Relaxed structures from a DFT study of interstitial H in amorphous In-Ga-Zn oxide (In:Ga:Zn = 1:4:1)

They can include metastable forms and reference structures, such as a clean host or a free molecule. Learned potentials proposed many of the starting structures, and made any amorphous part.

A periodic cell (Ga48HIn12O102Zn12, charge +1), relaxed in r2SCAN:
175
Lattice="12.8856 0 0 0 12.8856 0 0 0 12.8856" pbc="T T T"
In 1.731 3.341 0.129
O 9.655 4.351 0.097
In 11.847 8.256 0.136
O 7.35 3.314 0.221
Ga 1.904 7.834 0.226
O 12.178 3.121 0.254
O 3.867 4.036 0.324
O 4.589 12.099 0.315
Ga 6.338 0.129 0.465
Ga 9.021 2.521 0.583
O 5.775 8.402 0.587
O 8.387 0.727 0.803
O 3.631 6.672 0.93
Ga 1.826 10.792 0.895
O 5.386 1.637 1.011
O 2.854 9.239 0.986
Ga 11.461 11.727 0.985
O 12.359 0.444 1.243
O 8.163 8.987 1.21
Ga 10.211 5.733 1.288
O 12.842 10.49 1.259
Ga 7.299 7.287 1.487
O 0.604 7.519 1.473
Zn 6.373 10.05 1.53
O 1.498 4.606 1.807
Ga 4.343 8.152 1.813
O 6.882 11.81 1.804
In 3.796 0.608 1.906
O 2.148 1.993 2.003
Zn 3.487 5.076 1.983
O 10.985 8.345 2.049
O 9.982 11.358 2.022
O 2.134 12.21 1.994
O 10.042 2.408 2.145
Ga 11.676 3.22 2.087
O 8.77 6.243 2.321
Ga 8.542 12.494 2.267
O 11.501 5.025 2.4
Ga 0.831 0.671 2.493
Zn 9.542 9.512 2.549
O 5.915 6.841 2.655
Zn 0.332 6.009 2.765
O 4.982 9.536 2.805
In 12.683 9.175 2.965
O 12.867 2.408 3.291
Ga 1.625 3.423 3.285
O 6.26 3.765 3.731
O 3.479 4.039 3.663
O 8.433 0.321 3.925
O 4.322 1.175 3.891
O 2.991 7.009 3.866
Zn 9.751 1.784 3.97
Ga 9.227 6.797 4.021
O 8.82 8.543 4.04
O 1.522 9.858 4.011
H 11.492 11.503 4.023
O 0.176 7.515 4.208
O 0.779 0.126 4.3
O 11.543 10.577 4.309
Ga 4.846 2.853 4.353
O 1.114 4.858 4.438
Ga 6.046 6.702 4.447
In 4.795 10.038 4.729
O 9.308 3.483 4.843
Ga 1.992 8.232 4.822
O 3.517 11.692 4.816
Ga 7.589 3.964 4.869
Ga 2.983 5.45 4.898
Ga 1.698 11.518 4.907
O 11.061 0.806 4.964
O 7.738 5.958 5.033
O 10.601 6.188 5.025
Ga 12.753 1.575 5.318
Ga 4.775 0.082 5.423
O 6.176 8.356 5.367
O 6.077 11.497 5.4
Ga 7.656 12.448 5.438
O 4.81 5.865 5.589
O 6.337 1.122 5.725
Ga 12.086 7.254 5.729
Zn 7.967 9.148 5.675
O 8.83 10.852 5.701
O 1.515 2.551 5.83
O 11.892 3.35 5.837
Ga 10.475 4.496 5.916
O 3.536 8.888 5.929
Ga 10.637 10.482 5.945
O 4.317 3.223 6.17
Ga 0.605 4.273 6.259
O 11.203 8.744 6.454
O 7.059 3.831 6.646
O 1.178 7.99 6.582
O 2.342 5.165 6.683
O 1.252 11.195 6.673
O 12.434 5.837 6.829
In 10.498 0.549 6.929
O 8.433 0.312 7.049
O 3.751 0.641 6.993
Ga 2.919 2.29 6.98
Ga 5.371 4.584 6.96
Ga 8.094 6.101 6.992
In 5.099 7.836 7.113
O 8.598 7.879 7.119
O 12.596 1.017 7.257
Zn 7.04 1.986 7.262
O 9.513 5.047 7.447
O 11.131 11.513 7.355
In 2.293 9.649 7.521
O 6.354 6.194 7.668
Ga 1.906 6.649 7.654
Ga 10.263 8.207 7.943
O 4.007 10.874 7.979
Zn 0.073 11.962 8.07
O 0.186 3.889 8.249
O 10.303 2.175 8.326
O 3.469 7.41 8.292
O 6.26 9.116 8.447
Ga 12.142 2.367 8.483
Ga 3.348 12.512 8.467
Ga 12.152 5.489 8.715
O 5.189 4.195 8.768
Ga 8.08 12.685 8.787
O 2.728 2.383 8.921
O 11.008 6.952 9.011
O 9.504 9.516 9.004
O 6.382 12.118 9.008
Ga 5.401 10.587 9.132
O 1.671 12.654 9.148
O 7.402 1.603 9.218
O 0.912 6.343 9.178
Ga 7.856 8.705 9.315
O 2.105 9.402 9.549
Zn 9.562 5.779 9.669
O 8.023 6.935 9.707
In 6.312 5.697 9.829
O 12.512 10.874 9.807
In 9.202 2.753 9.944
Ga 4.033 3.322 9.864
O 9.362 12.344 9.975
Ga 1.559 1.326 10.108
O 12.585 1.583 10.096
Zn 3.422 8.15 10.142
O 11.061 4.511 10.182
O 4.168 12.844 10.182
Ga 5.919 0.772 10.297
O 8.153 4.466 10.423
In 10.581 10.707 10.411
Ga 1.681 5.654 10.649
O 3.265 4.727 10.726
O 5.01 7.139 10.775
O 4.658 10.137 10.79
Ga 0.999 10.165 10.757
O 5.127 2.358 11.005
O 7.534 9.335 11.073
O 6.942 0.055 11.628
O 2.55 7 11.584
Zn 5.765 8.739 11.615
Ga 3.838 11.629 11.605
O 0.628 4.72 11.737
Zn 8.973 0.087 11.822
O 9.856 1.92 11.763
O 1.609 1.591 11.912
O 5.91 4.99 11.897
O 10.303 9.219 11.942
Ga 11.642 4.627 11.977
O 0.627 8.82 11.966
O 2.043 11.246 11.952
In 12.024 1.246 12.098
Ga 4.205 5.854 12.088
O 10.947 12.178 12.146
Ga 7.888 4.892 12.259
Ga 8.642 8.558 12.309
Ga 5.489 3.134 12.74
O 11.176 6.318 12.683
O 8.046 6.74 12.7

A periodic cell (Ga48HIn12O102Zn12, charge +1), relaxed in HSE06:
175
Lattice="12.8856 0 0 0 12.8856 0 0 0 12.8856" pbc="T T T"
In 1.749 3.341 0.124
O 9.633 4.344 0.1
In 11.843 8.237 0.136
O 12.164 3.118 0.233
O 7.337 3.315 0.215
Ga 1.897 7.847 0.222
O 3.877 4.041 0.314
O 4.579 12.108 0.316
Ga 6.327 0.123 0.468
Ga 9.005 2.522 0.586
O 5.786 8.412 0.584
O 8.381 0.731 0.809
O 3.649 6.676 0.922
Ga 1.833 10.807 0.894
O 5.375 1.633 1
O 2.848 9.243 0.987
Ga 11.472 11.735 0.994
O 12.371 0.452 1.235
O 8.168 8.977 1.212
Ga 10.205 5.697 1.286
O 12.861 10.514 1.276
Ga 7.308 7.282 1.491
O 0.606 7.52 1.468
Zn 6.385 10.042 1.557
O 1.506 4.601 1.792
Ga 4.348 8.168 1.782
O 6.892 11.808 1.791
In 3.795 0.622 1.908
O 2.153 1.996 2.008
Zn 3.49 5.077 1.972
O 11.013 8.384 2.039
O 9.987 11.372 2.022
O 2.144 12.227 1.988
O 10.042 2.406 2.138
Ga 11.678 3.206 2.07
O 8.789 6.252 2.32
Ga 8.542 12.499 2.267
O 11.507 5.008 2.387
Ga 0.835 0.678 2.496
Zn 9.553 9.513 2.543
O 5.934 6.842 2.657
Zn 0.33 6.01 2.762
O 4.984 9.518 2.814
In 12.7 9.185 2.962
O 12.871 2.409 3.277
Ga 1.618 3.43 3.271
O 6.259 3.74 3.735
O 3.469 4.044 3.659
O 8.44 0.307 3.93
O 4.34 1.175 3.888
O 2.976 7.011 3.893
Zn 9.744 1.786 3.97
Ga 9.219 6.795 4.024
O 8.821 8.538 4.034
O 1.516 9.865 4.028
H 11.489 11.496 4.022
O 0.169 7.529 4.211
O 0.776 0.133 4.303
Ga 4.825 2.863 4.347
O 11.536 10.575 4.309
O 1.113 4.849 4.43
Ga 6.039 6.709 4.448
In 4.782 10.04 4.723
O 9.29 3.486 4.838
Ga 1.987 8.241 4.836
O 3.516 11.695 4.82
Ga 7.576 3.97 4.875
Ga 2.974 5.449 4.898
Ga 1.699 11.528 4.917
O 11.057 0.832 4.987
O 7.731 5.959 5.032
O 10.594 6.185 5.022
Ga 12.75 1.583 5.332
Ga 4.781 0.078 5.42
O 6.165 8.352 5.371
O 6.077 11.484 5.369
Ga 7.656 12.438 5.444
O 4.811 5.852 5.577
Ga 12.072 7.254 5.719
Zn 7.963 9.146 5.664
O 8.831 10.848 5.706
O 6.349 1.08 5.75
O 11.885 3.368 5.827
O 1.501 2.553 5.852
Ga 10.458 4.493 5.902
O 3.546 8.903 5.937
Ga 10.637 10.482 5.943
O 4.311 3.22 6.168
Ga 0.596 4.279 6.256
O 11.195 8.741 6.452
O 7.043 3.818 6.643
O 1.193 8.009 6.589
O 2.332 5.174 6.673
O 1.267 11.2 6.684
O 12.458 5.859 6.828
In 10.5 0.553 6.939
O 3.748 0.641 6.993
Ga 2.917 2.288 6.982
Ga 5.366 4.585 6.952
Ga 8.086 6.118 6.99
O 8.447 0.293 7.066
In 5.101 7.844 7.115
O 8.598 7.886 7.117
O 12.578 1.03 7.276
Zn 7.05 1.976 7.263
O 11.137 11.522 7.34
O 9.496 5.05 7.426
In 2.302 9.655 7.523
Ga 1.902 6.655 7.646
O 6.346 6.197 7.654
Ga 10.262 8.208 7.941
O 4 10.879 8
Zn 0.076 11.965 8.073
O 0.162 3.891 8.237
O 3.47 7.412 8.278
O 10.297 2.157 8.365
Ga 12.132 2.37 8.509
O 6.258 9.114 8.455
Ga 3.348 12.519 8.47
Ga 12.162 5.497 8.712
O 5.184 4.215 8.764
Ga 8.084 12.672 8.798
O 2.736 2.393 8.921
O 11.004 6.944 8.992
O 9.508 9.498 9.019
O 6.388 12.11 9.022
Ga 5.401 10.588 9.137
O 7.404 1.588 9.224
O 0.927 6.329 9.178
O 1.675 12.676 9.15
Ga 7.857 8.691 9.312
O 2.093 9.398 9.542
Zn 9.565 5.759 9.645
O 8.015 6.914 9.674
In 6.307 5.7 9.821
O 12.505 10.874 9.825
Ga 4.038 3.333 9.861
In 9.173 2.732 9.957
O 9.346 12.303 9.996
Ga 1.57 1.34 10.117
O 12.599 1.604 10.124
Zn 3.413 8.139 10.128
O 11.085 4.53 10.184
O 4.174 12.84 10.182
Ga 5.919 0.764 10.303
O 8.161 4.457 10.42
In 10.582 10.691 10.423
O 3.273 4.737 10.725
Ga 1.689 5.656 10.655
O 5.007 7.135 10.77
O 4.663 10.142 10.793
Ga 0.997 10.158 10.758
O 5.131 2.361 10.991
O 7.54 9.303 11.071
O 6.935 0.057 11.637
O 2.546 7.006 11.588
Zn 5.764 8.734 11.609
Ga 3.842 11.629 11.605
O 0.648 4.722 11.749
Zn 8.967 0.077 11.833
O 9.838 1.915 11.763
O 1.658 1.616 11.906
O 5.914 4.991 11.874
O 10.304 9.201 11.943
O 2.051 11.233 11.949
Ga 11.667 4.633 11.967
O 0.614 8.824 11.975
In 11.996 1.247 12.099
Ga 4.213 5.856 12.082
O 10.952 12.18 12.157
Ga 7.881 4.887 12.251
Ga 8.643 8.548 12.315
Ga 5.486 3.128 12.728
O 11.178 6.302 12.697
O 8.045 6.732 12.704

A periodic cell (Ga48In12O102Zn12), relaxed in r2SCAN:
174
Lattice="12.8856 0 0 0 12.8856 0 0 0 12.8856" pbc="T T T"
O 9.744 4.415 0.146
In 11.894 8.281 0.065
In 1.732 3.343 0.151
O 12.198 3.095 0.3
O 7.399 3.37 0.288
Ga 1.956 7.839 0.273
O 4.578 12.174 0.304
O 3.89 4.06 0.361
Ga 6.348 0.171 0.46
Ga 9.072 2.571 0.6
O 5.816 8.428 0.638
O 8.408 0.769 0.8
Ga 1.795 10.778 0.903
O 5.411 1.674 1.03
O 3.648 6.693 0.991
O 2.883 9.264 1.011
Ga 11.445 11.697 0.993
O 12.795 10.403 1.228
O 12.363 0.395 1.251
Ga 10.352 6.021 1.345
O 8.211 9.008 1.318
O 0.625 7.53 1.489
Ga 7.373 7.299 1.592
Zn 6.446 10.049 1.603
O 1.55 4.607 1.836
O 6.868 11.845 1.792
In 3.781 0.628 1.88
O 10.884 7.998 1.912
Ga 4.401 8.168 1.86
O 9.902 11.286 1.867
O 2.124 1.981 1.975
O 2.113 12.192 2.004
Ga 11.682 3.265 2.123
Zn 3.544 5.069 2.053
O 10.067 2.418 2.172
Ga 8.558 12.476 2.216
O 8.756 6.122 2.345
O 11.567 5.073 2.384
Ga 0.811 0.658 2.516
O 5.928 6.869 2.709
Zn 9.709 9.457 2.714
Zn 0.408 5.98 2.804
In 12.676 9.059 2.949
O 5.019 9.56 2.865
O 12.883 2.408 3.307
Ga 1.675 3.397 3.303
O 3.512 3.998 3.712
O 6.219 3.835 3.774
O 8.444 0.258 3.912
O 4.227 1.177 3.864
O 3.01 6.964 3.925
Zn 9.738 1.765 3.966
Ga 9.198 6.688 4.04
O 8.678 8.4 3.992
O 1.502 9.826 4.038
O 11.228 10.092 3.999
O 0.213 7.441 4.234
O 0.808 0.128 4.326
Ga 4.949 2.757 4.49
O 1.141 4.809 4.472
Ga 6.05 6.708 4.501
In 4.862 10.053 4.801
O 9.274 3.446 4.872
Ga 7.566 3.968 4.896
Ga 2.016 8.21 4.854
Ga 1.719 11.499 4.893
O 3.545 11.666 4.857
O 11.046 0.844 4.983
Ga 3.017 5.388 4.957
O 10.597 6.125 5.037
O 7.728 5.937 5.1
Ga 12.752 1.56 5.333
Ga 4.754 0.126 5.394
O 6.192 8.365 5.438
O 6.11 11.62 5.42
Ga 7.832 12.209 5.375
O 6.095 1.459 5.616
O 4.822 5.905 5.676
Ga 12.066 7.209 5.722
Zn 8.05 8.991 5.715
Ga 10.767 10.385 5.717
O 8.891 10.709 5.675
O 1.493 2.526 5.901
O 11.896 3.336 5.856
Ga 10.457 4.438 5.941
O 3.574 8.886 5.957
O 4.234 3.333 6.235
Ga 0.604 4.261 6.285
O 11.233 8.682 6.487
O 1.208 8.003 6.612
O 7.07 3.876 6.699
O 2.318 5.165 6.731
O 1.294 11.191 6.673
In 10.479 0.473 6.912
O 12.46 5.838 6.862
O 8.354 0.284 6.955
O 3.757 0.658 7.011
Ga 2.915 2.307 7.029
Ga 5.369 4.605 7.034
Ga 8.113 6.018 7.068
O 11.191 11.439 7.148
Zn 6.991 1.981 7.205
In 5.109 7.819 7.171
O 8.636 7.8 7.177
O 12.572 0.966 7.275
O 9.554 4.98 7.492
In 2.325 9.646 7.531
Ga 1.882 6.648 7.689
O 6.38 6.199 7.759
Ga 10.286 8.213 7.979
O 4.035 10.88 7.997
Zn 0.075 11.931 8.031
O 10.28 2.099 8.323
O 0.142 3.859 8.277
O 3.465 7.387 8.334
Ga 12.121 2.318 8.484
O 6.28 9.12 8.507
Ga 3.355 12.514 8.471
Ga 12.123 5.464 8.732
O 5.2 4.21 8.84
Ga 8.069 12.73 8.756
O 2.728 2.386 8.966
O 9.514 9.522 9.035
O 6.389 12.131 9.023
O 11.017 6.951 9.064
O 7.395 1.63 9.166
O 0.896 6.317 9.217
Ga 5.413 10.597 9.171
O 1.677 12.639 9.158
Ga 7.871 8.731 9.401
O 2.144 9.418 9.564
O 8.032 6.97 9.808
O 12.508 10.853 9.771
In 9.243 2.833 9.925
Ga 4.035 3.322 9.912
In 6.332 5.706 9.911
Zn 9.598 5.879 9.877
O 9.377 12.378 9.92
Ga 1.554 1.315 10.121
O 12.581 1.56 10.107
O 11.02 4.48 10.209
Zn 3.41 8.121 10.177
O 4.175 12.87 10.185
Ga 5.931 0.8 10.296
In 10.58 10.741 10.429
O 8.165 4.501 10.498
Ga 1.66 5.631 10.692
Ga 1.016 10.193 10.742
O 3.255 4.715 10.777
O 5.007 7.156 10.834
O 4.675 10.172 10.833
O 5.157 2.377 11.043
O 7.547 9.382 11.15
O 6.968 0.093 11.624
O 2.547 6.968 11.631
Ga 3.828 11.662 11.614
O 0.597 4.676 11.749
Zn 5.768 8.761 11.669
Zn 8.994 0.142 11.799
O 9.872 1.964 11.757
O 1.61 1.589 11.923
Ga 11.591 4.595 12.033
O 5.935 5.024 11.969
O 0.697 8.835 11.954
O 10.315 9.27 11.963
O 2.032 11.272 11.962
In 12.046 1.243 12.124
Ga 4.207 5.846 12.146
O 10.96 12.195 12.13
Ga 7.967 4.944 12.352
Ga 8.658 8.631 12.41
O 11.217 6.355 12.575
Ga 5.535 3.179 12.779
O 8.092 6.794 12.763

A periodic cell (Ga48In12O102Zn12), relaxed in HSE06:
174
Lattice="12.8856 0 0 0 12.8856 0 0 0 12.8856" pbc="T T T"
In 1.739 3.347 0.148
O 9.739 4.415 0.142
In 11.893 8.268 0.066
O 12.188 3.09 0.286
O 7.397 3.377 0.284
Ga 1.953 7.848 0.274
O 4.571 12.186 0.304
O 3.898 4.064 0.35
Ga 6.34 0.169 0.46
Ga 9.067 2.575 0.6
O 5.824 8.442 0.636
O 8.41 0.775 0.804
Ga 1.798 10.788 0.904
O 5.404 1.674 1.014
O 3.663 6.697 0.986
O 2.88 9.268 1.014
Ga 11.454 11.703 0.999
O 12.376 0.398 1.245
O 12.806 10.415 1.244
Ga 10.359 6.008 1.344
O 8.216 9 1.319
O 0.629 7.538 1.493
Ga 7.384 7.296 1.595
Zn 6.457 10.044 1.627
O 1.56 4.604 1.824
Ga 4.406 8.183 1.836
O 6.879 11.844 1.775
In 3.78 0.642 1.876
O 10.899 8.003 1.906
O 9.913 11.299 1.876
O 2.13 1.984 1.973
Zn 3.551 5.064 2.044
O 2.122 12.207 1.994
Ga 11.687 3.258 2.11
O 10.068 2.423 2.166
Ga 8.56 12.48 2.212
O 8.772 6.129 2.343
O 11.576 5.064 2.373
Ga 0.818 0.663 2.516
O 5.947 6.872 2.711
Zn 9.724 9.453 2.712
Zn 0.411 5.981 2.804
O 5.024 9.545 2.877
In 12.684 9.063 2.951
O 0.005 2.41 3.292
Ga 1.676 3.403 3.289
O 3.508 3.997 3.713
O 6.22 3.81 3.777
O 8.447 0.247 3.913
O 4.24 1.17 3.856
Zn 9.728 1.77 3.962
Ga 9.191 6.687 4.041
O 2.996 6.964 3.952
O 8.682 8.396 3.99
O 11.237 10.082 4.003
O 1.495 9.828 4.054
O 0.207 7.451 4.24
O 0.804 0.13 4.327
Ga 4.946 2.749 4.498
O 1.141 4.799 4.465
Ga 6.043 6.719 4.502
In 4.851 10.058 4.798
O 9.257 3.448 4.871
Ga 7.554 3.975 4.902
Ga 2.01 8.215 4.867
Ga 1.715 11.502 4.905
O 3.541 11.667 4.865
O 11.041 0.869 4.995
Ga 3.011 5.384 4.956
O 10.59 6.122 5.033
O 7.72 5.939 5.097
Ga 12.749 1.566 5.34
Ga 4.751 0.123 5.394
O 6.182 8.367 5.441
O 6.107 11.617 5.403
Ga 7.83 12.203 5.377
O 6.082 1.449 5.629
O 4.824 5.9 5.668
Ga 12.053 7.204 5.715
Zn 8.045 8.989 5.706
Ga 10.762 10.378 5.713
O 8.89 10.705 5.669
O 11.89 3.35 5.843
O 1.479 2.526 5.923
Ga 10.444 4.435 5.929
O 3.584 8.9 5.967
O 4.229 3.331 6.238
Ga 0.596 4.263 6.279
O 11.228 8.677 6.487
O 1.226 8.014 6.622
O 7.054 3.871 6.696
O 2.31 5.168 6.721
O 1.303 11.189 6.684
In 10.479 0.475 6.909
O 12.475 5.851 6.859
O 8.362 0.267 6.963
O 3.746 0.658 7.013
Ga 2.911 2.307 7.033
Ga 5.363 4.61 7.029
Ga 8.104 6.034 7.063
O 11.19 11.448 7.125
Zn 6.997 1.978 7.205
In 5.111 7.825 7.173
O 8.639 7.805 7.174
O 12.553 0.971 7.283
O 9.536 4.985 7.47
In 2.333 9.649 7.534
O 6.375 6.204 7.749
Ga 1.884 6.648 7.684
Ga 10.287 8.21 7.979
O 4.028 10.885 8.02
Zn 0.073 11.929 8.03
O 10.272 2.08 8.347
O 0.117 3.857 8.265
O 3.471 7.385 8.322
Ga 12.109 2.315 8.497
O 6.281 9.121 8.515
Ga 3.353 12.522 8.478
Ga 12.133 5.466 8.727
O 5.19 4.236 8.838
Ga 8.071 12.729 8.766
O 2.734 2.395 8.97
O 11.015 6.938 9.047
O 6.395 12.129 9.034
O 9.522 9.502 9.051
O 7.399 1.622 9.169
O 0.909 6.298 9.215
Ga 5.415 10.6 9.177
O 1.679 12.659 9.161
Ga 7.872 8.721 9.402
O 2.134 9.407 9.559
Zn 9.595 5.862 9.848
O 8.024 6.955 9.785
O 12.503 10.851 9.787
In 9.237 2.824 9.937
Ga 4.037 3.336 9.91
In 6.328 5.71 9.907
O 9.361 12.342 9.936
Ga 1.556 1.33 10.123
O 12.585 1.572 10.121
O 11.025 4.479 10.21
Zn 3.4 8.103 10.167
O 4.181 12.867 10.188
Ga 5.931 0.797 10.301
In 10.582 10.731 10.44
O 8.169 4.493 10.493
Ga 1.659 5.631 10.703
Ga 1.016 10.184 10.743
O 3.254 4.722 10.78
O 5.004 7.15 10.835
O 4.683 10.178 10.837
O 5.161 2.383 11.028
O 7.555 9.356 11.15
O 6.964 0.101 11.63
O 2.54 6.97 11.639
Ga 3.832 11.661 11.616
Zn 5.768 8.757 11.664
Zn 8.994 0.139 11.806
O 9.863 1.963 11.756
O 0.602 4.673 11.757
O 1.619 1.612 11.918
Ga 11.594 4.593 12.027
O 5.938 5.021 11.951
O 0.687 8.839 11.966
O 10.318 9.262 11.968
O 2.04 11.258 11.96
In 12.043 1.242 12.125
Ga 4.211 5.845 12.144
O 10.97 12.199 12.138
Ga 7.969 4.943 12.343
Ga 8.662 8.625 12.417
O 11.224 6.348 12.585
Ga 5.539 3.178 12.767
O 8.091 6.789 12.767

A periodic cell (Ga48HIn12O102Zn12, charge +1), relaxed in r2SCAN:
175
Lattice="12.8856 0 0 0 12.8856 0 0 0 12.8856" pbc="T T T"
O 9.673 4.344 0.112
In 11.858 8.246 0.136
In 1.74 3.336 0.152
O 7.368 3.311 0.248
O 12.18 3.107 0.277
Ga 1.924 7.822 0.262
O 4.6 12.101 0.315
O 3.883 4.027 0.351
Ga 6.349 0.121 0.457
Ga 9.041 2.515 0.591
O 5.777 8.403 0.619
O 8.408 0.721 0.8
Ga 1.839 10.782 0.909
O 5.409 1.628 1.017
O 3.646 6.657 0.976
O 2.868 9.23 1.02
Ga 11.47 11.71 0.981
O 12.363 0.426 1.248
O 8.175 8.983 1.229
Ga 10.233 5.728 1.304
O 12.852 10.478 1.269
Ga 7.313 7.285 1.51
O 0.612 7.504 1.493
Zn 6.372 10.045 1.554
O 1.524 4.593 1.834
O 6.899 11.804 1.796
In 3.798 0.621 1.895
Ga 4.359 8.141 1.864
O 2.138 1.981 1.983
Zn 3.532 5.043 2.035
O 9.999 11.344 2.034
O 2.146 12.2 2.006
Ga 11.694 3.206 2.115
O 11.002 8.327 2.052
O 10.052 2.398 2.163
Ga 8.561 12.483 2.249
O 8.782 6.224 2.333
O 11.518 5.014 2.416
Ga 0.837 0.655 2.501
Zn 9.566 9.495 2.555
O 5.929 6.856 2.684
Zn 0.364 5.982 2.791
O 4.997 9.541 2.852
In 12.714 9.145 2.966
O 0.003 2.389 3.314
Ga 1.672 3.399 3.309
O 3.51 3.998 3.707
O 6.231 3.833 3.76
O 8.437 0.281 3.932
O 4.243 1.174 3.875
O 3.013 6.98 3.898
Zn 9.75 1.776 3.983
Ga 9.252 6.771 4.029
O 8.858 8.52 4.049
O 1.544 9.839 4.025
H 11.54 11.482 4.051
O 0.196 7.497 4.226
O 0.777 0.098 4.308
O 11.567 10.549 4.323
Ga 4.964 2.757 4.489
O 1.125 4.832 4.456
Ga 6.053 6.704 4.474
Ga 2.024 8.214 4.843
In 4.845 10.064 4.78
O 9.3 3.465 4.869
Ga 7.591 3.989 4.864
Ga 3.015 5.402 4.929
Ga 1.71 11.499 4.92
O 3.534 11.677 4.883
O 11.054 0.786 4.971
O 7.755 5.973 5.049
O 10.619 6.161 5.04
Ga 12.757 1.558 5.325
Ga 4.756 0.131 5.413
O 6.199 8.375 5.393
O 6.106 11.616 5.42
Ga 7.809 12.256 5.401
O 6.114 1.45 5.631
O 4.822 5.911 5.644
Ga 12.107 7.227 5.742
Zn 8.031 9.027 5.718
O 8.885 10.749 5.738
O 1.506 2.531 5.865
O 11.893 3.328 5.85
Ga 10.483 4.474 5.937
O 3.562 8.895 5.95
Ga 10.716 10.439 5.976
O 4.244 3.328 6.223
Ga 0.608 4.26 6.269
O 11.224 8.706 6.493
O 1.195 7.986 6.599
O 7.081 3.908 6.667
O 2.325 5.169 6.705
O 1.232 11.173 6.682
In 10.477 0.542 6.931
O 12.437 5.82 6.854
O 8.357 0.319 6.966
O 3.757 0.664 7.018
Ga 2.914 2.312 7.019
Ga 5.365 4.613 7.008
Ga 8.09 6.017 7.023
In 5.104 7.83 7.133
Zn 6.999 2.014 7.213
O 8.624 7.8 7.156
O 12.58 0.992 7.262
O 11.119 11.513 7.375
O 9.546 5.013 7.483
In 2.303 9.648 7.537
O 6.363 6.21 7.726
Ga 1.91 6.647 7.681
Ga 10.273 8.164 7.978
O 4.014 10.877 7.991
Zn 0.079 11.964 8.088
O 10.291 2.146 8.325
O 0.179 3.864 8.266
O 3.477 7.403 8.32
Ga 12.136 2.341 8.485
O 6.28 9.122 8.457
Ga 3.358 12.518 8.477
Ga 12.156 5.462 8.737
O 5.211 4.197 8.812
Ga 8.067 12.708 8.751
O 2.726 2.392 8.958
O 9.51 9.496 9.011
O 6.379 12.125 9.003
O 11.027 6.932 9.061
Ga 5.409 10.587 9.144
O 7.397 1.614 9.171
O 0.916 6.323 9.203
O 1.68 12.653 9.157
Ga 7.86 8.702 9.349
O 2.115 9.396 9.566
Zn 9.574 5.788 9.732
O 8.036 6.943 9.777
O 12.518 10.863 9.818
In 9.21 2.766 9.942
Ga 4.041 3.323 9.894
In 6.318 5.707 9.874
O 9.362 12.351 9.927
Ga 1.557 1.325 10.12
O 12.579 1.557 10.097
O 11.055 4.481 10.204
Zn 3.426 8.14 10.166
O 4.176 12.848 10.192
Ga 5.926 0.779 10.293
O 8.156 4.465 10.449
In 10.578 10.709 10.405
Ga 1.688 5.647 10.678
O 3.274 4.723 10.763
O 5.015 7.144 10.816
O 4.669 10.14 10.802
Ga 1.005 10.155 10.772
O 5.144 2.356 11.024
O 7.538 9.349 11.101
O 6.961 0.065 11.619
O 2.559 6.99 11.617
Zn 5.767 8.748 11.649
Ga 3.842 11.63 11.61
Zn 8.985 0.092 11.796
O 9.863 1.92 11.76
O 0.629 4.705 11.754
O 1.594 1.588 11.923
O 5.921 4.991 11.934
O 10.312 9.215 11.946
Ga 11.644 4.607 11.997
O 0.648 8.811 11.987
O 2.051 11.238 11.965
In 12.039 1.24 12.109
Ga 4.212 5.848 12.132
O 10.938 12.169 12.144
Ga 7.9 4.889 12.288
Ga 8.651 8.556 12.325
O 11.184 6.309 12.689
O 8.057 6.738 12.723
Ga 5.506 3.133 12.762
